Relaxed surfaces of SiAl5Zr2 (C2/m)

Miller indices refer to the conventional cell with roughly a = 9.8 Å, b = 3.9 Å, c = 7.8 Å, beta = 113.4°. A slab's termination, or an adsorbate's site, needn't be the most stable one. Unless it was free, the lattice is the bulk crystal's, which may come from another functional.

A (112) slab (25 Al, 5 Si and 10 Zr atoms), relaxed in r2SCAN:
40
Lattice="5.2836 0 0 0.0203 10.9914 0 0 0 24.4709" pbc="T T F"
Si 3.562 2.762 7.218
Zr 3.84 0.112 7.516
Al 1.148 4.092 7.541
Al 4.131 8.252 7.485
Al 1.227 1.36 7.59
Zr 3.76 5.386 7.593
Al 1.186 6.772 7.575
Al 1.275 9.681 7.584
Zr 2.467 2.802 9.838
Si 2.34 5.477 9.83
Al 2.398 0.001 9.883
Al 5.075 1.372 9.89
Al 5.084 4.108 9.892
Al 4.996 6.834 9.873
Zr 2.383 8.169 9.9
Al 5.027 9.627 9.867
Al 3.608 1.341 12.227
Al 0.999 2.73 12.235
Al 3.675 4.12 12.244
Zr 1.056 5.549 12.18
Si 1.01 8.226 12.235
Al 3.614 9.591 12.211
Al 3.689 6.861 12.26
Zr 0.963 10.903 12.291
Al 2.199 1.353 14.579
Zr 4.816 2.658 14.633
Al 2.207 4.089 14.581
Al 4.885 5.46 14.588
Al 2.276 6.825 14.604
Zr 4.92 8.283 14.571
Al 2.307 9.618 14.598
Si 4.963 10.975 14.641
Zr 3.523 0.074 16.878
Al 0.851 1.369 16.93
Al 0.772 4.101 16.881
Al 0.744 6.771 16.887
Al 0.833 9.68 16.896
Zr 3.442 5.349 16.955
Al 3.172 8.2 16.986
Si 3.72 2.699 17.253

A (31-2) slab (25 Al, 5 Si and 10 Zr atoms), relaxed in r2SCAN:
40
Lattice="7.6175 0 0 0.3019 7.6219 0 0 0 24.5191" pbc="T T F"
Si 7.382 0.237 7.24
Al 4.74 0.949 7.498
Zr 1.865 1.874 7.521
Al 4.129 3.637 7.501
Al 6.801 2.901 7.568
Zr 5.972 5.843 7.624
Al 3.138 6.701 7.629
Al 1.136 4.736 7.671
Zr 6.584 0.99 9.842
Si 4.892 6.82 9.842
Al 1.769 0.127 9.867
Al 3.763 2.002 9.877
Al 0.971 2.956 9.915
Al 5.809 3.908 9.93
Zr 2.999 4.911 9.946
Al 7.775 5.805 9.934
Zr 3.642 0.104 12.184
Al 0.839 1.132 12.249
Al 6.765 6.85 12.241
Al 5.648 2.071 12.26
Al 2.84 3.009 12.27
Zr 7.655 4.038 12.335
Al 4.833 4.913 12.278
Si 1.99 5.882 12.26
Al 5.488 0.233 14.589
Al 2.708 1.185 14.604
Al 7.533 2.139 14.642
Al 3.823 5.958 14.585
Zr 0.981 6.853 14.573
Zr 4.712 3.151 14.677
Al 1.91 4.015 14.652
Si 6.706 4.943 14.677
Al 2.845 7.027 16.849
Al 0.843 5.062 16.89
Zr 5.626 5.92 16.895
Al 7.167 0.504 17.018
Al 4.495 1.24 16.951
Zr 1.813 2.267 16.998
Al 6.557 3.192 17.021
Si 3.914 3.905 17.28

A (001) slab (20 Al, 4 Si and 8 Zr atoms), relaxed in r2SCAN:
32
Lattice="5.2836 0 0 -2.4343 7.2181 0 0 0 29.2931" pbc="T T F"
Al 3.249 0.789 7.689
Al 2.655 3.188 8.446
Al -1.202 6.654 8.499
Zr 0.08 2.004 9.316
Zr 1.517 5.703 9.373
Al -1.102 4.581 10.135
Al 2.709 1.036 10.256
Si 1.469 3.579 10.992
Si -2.369 7.204 11.047
Al 4.058 2.58 11.976
Al 0.173 6.177 11.977
Zr 1.386 1.55 12.783
Zr 2.802 5.137 12.765
Al 4.044 0.487 13.761
Al 0.185 4.1 13.767
Al 2.868 3.046 14.647
Al -1.008 6.648 14.646
Al 0.251 1.989 15.532
Al 1.675 5.595 15.527
Zr 2.908 0.926 16.51
Zr -0.942 4.557 16.528
Al 1.687 3.518 17.316
Al -2.198 7.115 17.317
Si 4.229 2.491 18.246
Si 0.391 6.115 18.301
Al 1.585 1.441 19.037
Al 2.962 5.114 19.158
Zr 0.343 3.991 19.921
Zr 4.215 0.472 19.977
Al 3.062 3.04 20.794
Al -0.795 6.506 20.847
Al 1.046 1.687 21.604

A (100) slab (15 Al, 3 Si and 6 Zr atoms), relaxed in r2SCAN with the first 8 atoms held:
24
Lattice="3.88 0 0 0 7.784 0 0 0 26.3464" pbc="T T F"
Al 0 1.952 12.023
Al 1.94 3.898 12.012
Al 0 5.827 12.1
Al 1.94 7.772 12.089
Zr 1.94 2.032 14.29
Si 0 3.888 14.312
Zr 1.94 5.745 14.334
Al 0 7.78 14.312
Al 0 5.84 7.475
Al 1.94 0.009 7.608
Al 1.94 3.871 7.587
Al 0 1.931 7.707
Si 1.94 5.837 9.648
Zr 0 3.981 9.775
Zr 0 7.685 9.81
Al 1.94 1.936 9.869
Al 0 1.945 16.54
Al 1.94 0.033 16.559
Al 1.94 3.826 16.644
Al 0 5.825 16.6
Al 1.94 5.833 18.657
Zr 0 0.151 18.819
Zr 0 3.72 18.86
Si 1.94 1.933 19.164

A (110) slab (30 Al, 6 Si and 12 Zr atoms), relaxed in r2SCAN:
48
Lattice="7.784 0 0 3.8884 9.823 0 0 0 25.6936" pbc="T T F"
Al 7.788 9.159 7.666
Si 5.832 3.954 7.912
Al 7.904 2.763 8.39
Al 9.772 7.675 8.445
Al 3.808 2.746 8.532
Al 5.75 7.817 8.466
Zr 5.862 0.825 9.247
Zr 7.624 5.705 9.222
Zr 1.924 0.802 9.298
Zr 4.038 5.66 9.29
Al 1.918 3.698 10.126
Al 3.854 8.57 10.143
Al 7.799 8.536 10.233
Al 5.853 3.587 10.356
Si 7.782 1.553 10.997
Al 9.721 6.424 11.005
Si 5.847 6.515 11.025
Al 3.9 1.5 11.107
Al 7.801 4.446 11.945
Al 5.811 9.331 11.924
Al 3.864 4.348 11.962
Al 9.744 9.276 11.951
Zr 3.987 7.195 12.837
Zr 7.68 7.231 12.837
Zr 1.85 2.314 12.857
Zr 5.941 2.278 12.857
Al 3.876 0.233 13.743
Al 5.819 5.064 13.749
Al 9.757 5.161 13.731
Al 7.809 0.178 13.77
Al 9.72 8.009 14.587
Si 7.773 2.995 14.669
Al 3.899 3.085 14.688
Si 5.839 7.956 14.696
Al 7.767 5.922 15.337
Al 5.821 0.974 15.46
Al 1.982 0.939 15.551
Al 3.919 5.812 15.567
Zr 1.798 3.849 16.403
Zr 3.912 8.707 16.395
Zr 7.758 8.684 16.446
Zr 5.997 3.804 16.472
Al 7.87 1.692 17.227
Al 3.848 1.835 17.249
Al 9.813 6.764 17.162
Al 5.717 6.746 17.303
Si 7.789 5.555 17.781
Al 5.832 0.351 18.028
